Relaxed structures: CaLaCo4P4

One point defect at a time was put into CaLaCo4P4: Ca vacancy; La-on-Co antisite; B interstitial. The perfect cell has 40 atoms. Its lattice was held, and the atoms relaxed.

CaLaCo4P4 (P4/mmm), spin-polarized, relaxed in PBEsol:
{"group": "P4/mmm", "cell": {"a": 3.776, "c": 10.125}, "sites": [["Ca", "1a", 0, 0, 0], ["Co", "4i", 0, 0.5, 0.2331], ["La", "1d", 0.5, 0.5, 0.5], ["P", "2g", 0, 0, 0.3445], ["P", "2h", 0.5, 0.5, 0.121]]}

A neutral Ca vacancy in CaLaCo4P4 (P4/mmm), 40-atom cell, spin-polarized, relaxed in r2SCAN:
{"group": "I4/mmm", "cell": {"a": 7.668, "c": 20.409}, "sites": [["Ca", "2b", 0, 0, 0.5], ["Ca", "4c", 0, 0.5, 0], ["Co", "16n", 0, 0.2486, 0.116], ["Co", "16n", 0, 0.2511, 0.3848], ["La", "8f", 0.25, 0.25, 0.25], ["P", "4e", 0, 0, 0.1698], ["P", "4e", 0, 0, 0.3316], ["P", "8g", 0, 0.5, 0.1691], ["P", "16m", 0.248, 0.248, 0.0612]]}

A neutral Ca vacancy in CaLaCo4P4 (P4/mmm), 40-atom cell, spin-polarized, relaxed in PBEsol:
{"group": "I4/mmm", "cell": {"a": 7.552, "c": 20.249}, "sites": [["Ca", "2b", 0, 0, 0.5], ["Ca", "4c", 0, 0.5, 0], ["Co", "16n", 0, 0.249, 0.116], ["Co", "16n", 0, 0.2506, 0.3849], ["La", "8f", 0.25, 0.25, 0.25], ["P", "4e", 0, 0, 0.1718], ["P", "4e", 0, 0, 0.3294], ["P", "8g", 0, 0.5, 0.1712], ["P", "16m", 0.247, 0.247, 0.0592]]}

A neutral La-on-Co antisite in CaLaCo4P4 (P4/mmm), 40-atom cell, spin-polarized, relaxed in r2SCAN:
40
Lattice="0 7.6678 0 -7.6678 0 0 3.8339 3.8339 10.2047" pbc="T T T"
P -5.589 1.832 1.019
P -2.091 1.832 1.019
P -5.758 5.731 1.23
P -1.921 5.731 1.23
Co -5.483 3.796 2.077
Co -2.196 3.796 2.077
Co -3.84 1.881 2.346
Co -0.006 5.704 2.263
Co -5.746 7.645 2.337
Co -1.933 7.645 2.337
Co -3.84 5.771 2.36
La -0.006 2.483 2.669
P -3.84 7.664 3.43
P -3.84 3.82 3.465
P -0.006 7.484 3.504
P -0.006 4.02 4.772
La -5.652 5.831 5.114
La -2.027 5.831 5.114
La -5.661 9.539 5.254
La -2.018 9.539 5.254
P -3.84 3.857 6.728
P -0.006 7.661 6.688
P -3.84 7.656 6.789
P -0.006 3.827 6.879
Co -1.942 3.837 7.846
Co 1.931 3.837 7.846
Co -0.006 5.771 7.808
Co -1.909 7.651 7.823
Co 1.897 7.651 7.823
Co -3.84 9.601 7.814
Co -0.006 9.557 7.814
Co -3.84 5.74 7.862
P -1.897 5.735 8.931
P 1.885 5.735 8.931
P -1.927 9.581 8.921
P 1.915 9.581 8.921
Ca -3.84 7.719 10.05
Ca -0.006 7.694 10.069
Ca -0.006 11.41 10.142
Ca 3.828 11.469 10.194

A neutral La-on-Co antisite in CaLaCo4P4 (P4/mmm), 40-atom cell, spin-polarized, relaxed in PBEsol:
40
Lattice="0 7.5523 0 -7.5523 0 0 3.7761 3.7761 10.1247" pbc="T T T"
P -5.517 1.801 1.001
P -2.046 1.801 1.001
P -5.68 5.636 1.22
P -1.884 5.636 1.22
Co -5.439 3.723 2.121
Co -2.125 3.723 2.121
Co -3.782 1.859 2.337
Co -0.006 5.565 2.313
Co -3.782 5.685 2.343
Co -5.67 7.511 2.334
Co -1.894 7.511 2.334
La -0.006 2.332 2.66
P -3.782 7.545 3.424
P -3.782 3.775 3.474
P -0.006 7.331 3.573
P -0.006 4.039 4.587
La -5.551 5.751 5.093
La -2.012 5.751 5.093
La -5.59 9.425 5.167
La -1.974 9.425 5.167
P -3.782 3.796 6.637
P -0.006 7.555 6.588
P -0.006 3.779 6.72
P -3.782 7.57 6.691
Co -0.006 5.691 7.725
Co -0.006 9.423 7.742
Co -1.904 3.779 7.767
Co 1.892 3.779 7.767
Co -3.782 5.668 7.768
Co -1.878 7.555 7.76
Co 1.866 7.555 7.76
Co -3.782 9.463 7.758
P -1.869 5.652 8.869
P 1.857 5.652 8.869
P -1.895 9.446 8.884
P 1.884 9.446 8.884
Ca -3.782 7.578 10.005
Ca -0.006 7.576 10.02
Ca -0.006 11.243 10.073
Ca 3.77 11.306 10.114

A neutral B interstitial in CaLaCo4P4 (P4/mmm), 40-atom cell, spin-polarized, relaxed in r2SCAN:
{"group": "I4/mmm", "cell": {"a": 7.668, "c": 20.409}, "sites": [["B", "2b", 0, 0, 0.5], ["Ca", "4d", 0, 0.5, 0.25], ["Ca", "4e", 0, 0, 0.2499], ["Co", "16n", 0, 0.2502, 0.1345], ["Co", "16n", 0, 0.2534, 0.3638], ["La", "8h", 0.2486, 0.2486, 0], ["P", "4e", 0, 0, 0.0809], ["P", "4e", 0, 0, 0.4131], ["P", "8g", 0, 0.5, 0.0807], ["P", "16m", 0.249, 0.249, 0.1891]]}

A neutral B interstitial in CaLaCo4P4 (P4/mmm), 40-atom cell, spin-polarized, relaxed in PBEsol:
{"group": "I4/mmm", "cell": {"a": 7.552, "c": 20.249}, "sites": [["B", "2b", 0, 0, 0.5], ["Ca", "4d", 0, 0.5, 0.25], ["Ca", "4e", 0, 0, 0.2502], ["Co", "16n", 0, 0.2492, 0.1341], ["Co", "16n", 0, 0.2559, 0.3636], ["La", "8h", 0.2493, 0.2493, 0], ["P", "4e", 0, 0, 0.0781], ["P", "4e", 0, 0, 0.413], ["P", "8g", 0, 0.5, 0.0779], ["P", "16m", 0.249, 0.249, 0.1909]]}
